Crystal record: Ni2BiSbAsP (P21)

This crystal was derived from PtSbAs (P213; itself a constructed crystal) by replacing 50% of the Sb by Bi in an ordered pattern, then replacing Pt by Ni, then replacing 50% of the As by P in an ordered pattern.

We optimised the atoms and lattice with plane-wave r2SCAN in VASP, keeping the symmetry. We then ran the hybrid HSE06 (VASP) on the result. For comparison we relaxed it with PBEsol (VASP) and the machine-learned potential PET-OMat-S.

Computing times, on virtual CPUs of a shared Intel Xeon server
Method | k-points | One run
r2SCAN (VASP) | 5×5×5 | not given
r2SCAN (GPAW) | 5×5×5 | 6.2 min on 8 CPUs
PBEsol (VASP) | 5×5×5 | not given
SCAN (VASP) | 5×5×5 | not given
MS-PBEl (VASP) | 5×5×5 | not given
HSE06 (VASP) | 6×6×6 | not given
PET-OMat-S | n/a | under 1 s on 1 CPU
PBEsol+DMFT (w2dynamics) | 6×6×6 | not given
One run is the wall time to compute the 12-atom cell from scratch, at fixed geometry with those k-points, plus any analysis of its bands, orbitals and charges, which differs between methods. HSE06 (VASP) takes its exact exchange from every second k-point along each axis. DMFT's k-points and times are for primitive cells, which can have fewer atoms, and one run covers its bands and all the iterations of its loop.

The properties listed below are for a state with no moment on Ni. The formation energy's elemental references include orthorhombic P. HSE06 tends to make a metal's bands too wide and its moments too large, so a GGA is often nearer to measurement. The density of states is a broadened average over interpolated bands, and can be 20% or more from the value at the Fermi level itself. The k-mesh alone can make changes of about 3% in the density of states, so its trend here is hardly resolved.

The crystal is monoclinic, P21 (No. 4), with a = 5.997 Å, b = 6.011 Å, c = 6.008 Å, β = 92.3°. Its sites are As 2a (0.369, 0.630, 0.116); P 2a (0.123, 0.375, 0.630); Bi 2a (0.634, 0.369, 0.385); Sb 2a (0.121, 0.126, 0.128); Ni 2a (0.022, 0.523, 0.274), 2a (0.476, 0.477, 0.772).

Method | Formation energy (eV/atom) | Volume per atom (Å³) | Bulk modulus (GPa) | Density of states within 0.4 eV of E_F (states/eV per atom)
r2SCAN | −0.136 | 18.03 | n/a | 0.38
HSE06 | n/a | n/a | n/a | 0.26
PBEsol | −0.195 | 17.59 | n/a | 0.44
PET-OMat-S | −0.138 | 18.29 | 100 | n/a

It has no band gap in r2SCAN. It has none in HSE06 either. Dynamical mean-field theory (PBEsol+DMFT in w2dynamics; U = 8.5 eV and J = 0.93 eV on Ni d; a static U of 2 eV on As p and 2 eV on P p and 2 eV on Sb p) describes the paramagnet at 600 K. Such results depend on U and J, and some true Mott insulators stay metals. The paramagnet is a Fermi liquid. It has a mass enhancement of 1.1 and no large unscreened d moment.

At 0 K, PET-OMat-S finds no imaginary vibration at the zone centre. Its r2SCAN energy of mixing from Ni2BiSbAs2 and Ni2BiSbP2 in the P21 structure is +13 meV/atom.